Relaxed structures: P-421m BaS3(101) on P21/c BaO2H2(001)

1 cell of BaS3(101) on 1 of BaO2H2(001), with [010] along [100]; the film is strained by −2.5% and −3.0% in the plane and +2.2% along its normal. The learned potential PET-MAD placed the film on the substrate, for up to three pairs of terminations. DFT then relaxed up to 6 Å on each side of the interface, with the rest of the substrate held and the rest of the film rigid, and the same atoms of each slab alone.

The interface (28 Ba, 32 H, 32 O and 36 S atoms), relaxed in r2SCAN+rVV10:
128
Lattice="6.6983 0 0 0 7.7902 0 0 0 53.76" pbc="T T F"
Ba 0.296 3.865 6.95
H 3.626 4.012 7.12
O 2.831 3.449 7.217
H 2.412 5.718 7.212
O 5.083 5.296 7.407
O 5.992 1.445 7.508
Ba 3.433 0.975 7.58
O 1.814 6.317 7.679
H 0.137 1.226 7.937
H 4.5 5.841 7.957
H 3.015 6.612 8.857
H 5.286 2.004 9.28
O 1.494 1.167 9.429
O 3.842 6.791 9.376
Ba 6.557 6.752 9.448
H 1.089 2.044 9.528
H 6.119 3.701 9.59
O 0.354 3.96 9.616
O 4.639 2.253 9.963
Ba 2.958 4.277 10.117
Ba 3.236 0.403 11.498
O 1.503 6.209 11.654
O 5.846 0.046 12.01
H 5.089 6.041 12.004
H 0.059 7.479 12.033
Ba 6.333 2.765 12.146
O 4.71 5.148 12.132
H 0.907 5.743 12.267
O 2.302 2.829 12.353
H 3.117 2.742 12.908
H 6.002 5.048 13.332
O 0.118 4.962 13.886
H 1.514 2.047 13.973
O 4.409 2.642 14.107
Ba 2.786 5.025 14.093
H 2.362 0.311 14.206
H 4.03 1.75 14.235
O 3.273 7.744 14.229
O 0.907 1.574 14.574
Ba 5.877 7.395 14.796
Ba 6.188 3.5 16.066
O 4.459 5.469 16.288
O 2.094 3.849 16.633
H 1.336 5.645 16.627
H 3.004 4.206 16.656
Ba 2.58 1.13 16.769
O 0.957 6.537 16.754
H 3.852 5.943 16.889
O 5.248 1.067 16.976
H 6.063 1.153 17.53
H 2.249 6.637 17.954
O 3.064 6.724 18.508
H 4.46 1.848 18.595
O 0.657 1.253 18.73
Ba 5.732 6.66 18.716
H 5.308 3.584 18.828
H 0.278 2.146 18.858
O 6.219 3.941 18.852
O 3.852 2.312 19.199
Ba 2.14 4.28 19.396
Ba 2.409 0.403 20.716
O 0.672 6.168 20.951
O 5.088 0.102 21.203
H 5.989 7.52 21.189
H 4.253 6.014 21.285
O 3.89 5.128 21.447
H 6.68 5.707 21.448
Ba 5.546 2.818 21.466
O 1.501 2.854 21.517
H 2.251 2.728 22.136
H 5.107 4.994 22.79
Ba 1.874 4.947 23.341
O 2.53 7.504 23.324
O 3.552 2.791 23.388
O 5.902 4.956 23.369
H 3.192 1.963 23.732
H 0.777 1.753 23.795
Ba 5.216 7.472 23.826
O 6.537 1.854 23.987
H 2.307 7.746 24.233
Ba 5.214 3.484 25.575
S 3.582 0.922 26.042
S 1.531 3.68 26.701
S 2.776 5.339 26.805
S 6.059 6.429 26.765
S 4.886 0.221 27.481
Ba 1.488 0.404 28.129
S 0.296 3.342 28.328
S 3.631 2.624 29.216
Ba 4.871 5.423 29.635
S 1.503 5.835 30.544
S 6.061 0.562 30.573
S 4.822 2.208 30.854
S 2.751 7.452 30.878
Ba 1.506 2.583 31.58
S 0.272 5.392 32.141
S 3.62 4.747 32.826
Ba 4.854 7.554 33.386
S 6.04 2.635 34.129
S 1.482 0.156 34.172
S 4.835 4.294 34.431
S 2.698 1.806 34.474
Ba 1.506 4.676 35.22
S 0.272 7.486 35.781
S 3.62 6.841 36.466
Ba 4.854 1.858 37.026
S 1.482 2.25 37.812
S 6.04 4.729 37.769
S 2.698 3.899 38.114
S 4.835 6.387 38.071
Ba 1.506 6.77 38.86
S 0.272 1.789 39.421
S 3.62 1.144 40.106
Ba 4.854 3.951 40.666
S 1.48 4.342 41.445
S 6.04 6.822 41.409
S 4.826 0.682 41.72
S 2.709 5.976 41.76
Ba 1.512 1.039 42.505
S 0.249 3.876 43.04
S 3.637 3.27 43.697
Ba 4.895 6.129 44.351
S 6.028 1.191 45.119
S 1.396 6.356 45.133
S 4.763 2.789 45.366
S 2.648 0.188 45.471
Ba 1.504 3.167 45.919
S 0.269 5.868 46.792

The strained slab of P-421m BaS3(101) alone (12 Ba and 36 S atoms), relaxed in r2SCAN+rVV10:
48
Lattice="6.6983 0 0 0 7.7902 0 0 0 34.56" pbc="T T F"
S 3.616 0.677 6.637
Ba 4.864 3.368 7.478
S 6.008 6.358 7.935
S 1.424 3.723 8.043
S 4.742 0.175 8.296
S 2.68 5.336 8.283
Ba 1.545 0.409 9.057
S 0.283 3.264 9.711
S 3.603 2.658 10.368
Ba 4.864 5.488 10.886
S 6.057 0.564 11.657
S 1.476 5.845 11.676
S 4.833 2.203 11.97
S 2.704 7.485 11.972
Ba 1.503 2.594 12.737
S 0.269 5.404 13.297
S 3.617 4.759 13.982
Ba 4.851 7.566 14.543
S 1.479 0.168 15.329
S 6.037 2.646 15.286
S 2.695 1.817 15.63
S 4.832 4.305 15.587
Ba 1.503 4.688 16.377
S 0.269 7.497 16.937
S 3.617 6.852 17.622
Ba 4.851 1.869 18.183
S 6.037 4.74 18.926
S 1.479 2.261 18.969
S 4.832 6.399 19.227
S 2.695 3.91 19.27
Ba 1.503 6.781 20.017
S 0.269 1.8 20.577
S 3.617 1.155 21.262
Ba 4.851 3.962 21.823
S 1.477 4.353 22.602
S 6.037 6.833 22.566
S 4.823 0.693 22.877
S 2.706 5.987 22.917
Ba 1.509 1.051 23.662
S 0.246 3.887 24.197
S 3.634 3.281 24.854
Ba 4.892 6.14 25.508
S 6.025 1.202 26.276
S 1.393 6.367 26.289
S 4.76 2.801 26.522
S 2.645 0.199 26.627
Ba 1.501 3.178 27.076
S 0.266 5.879 27.949
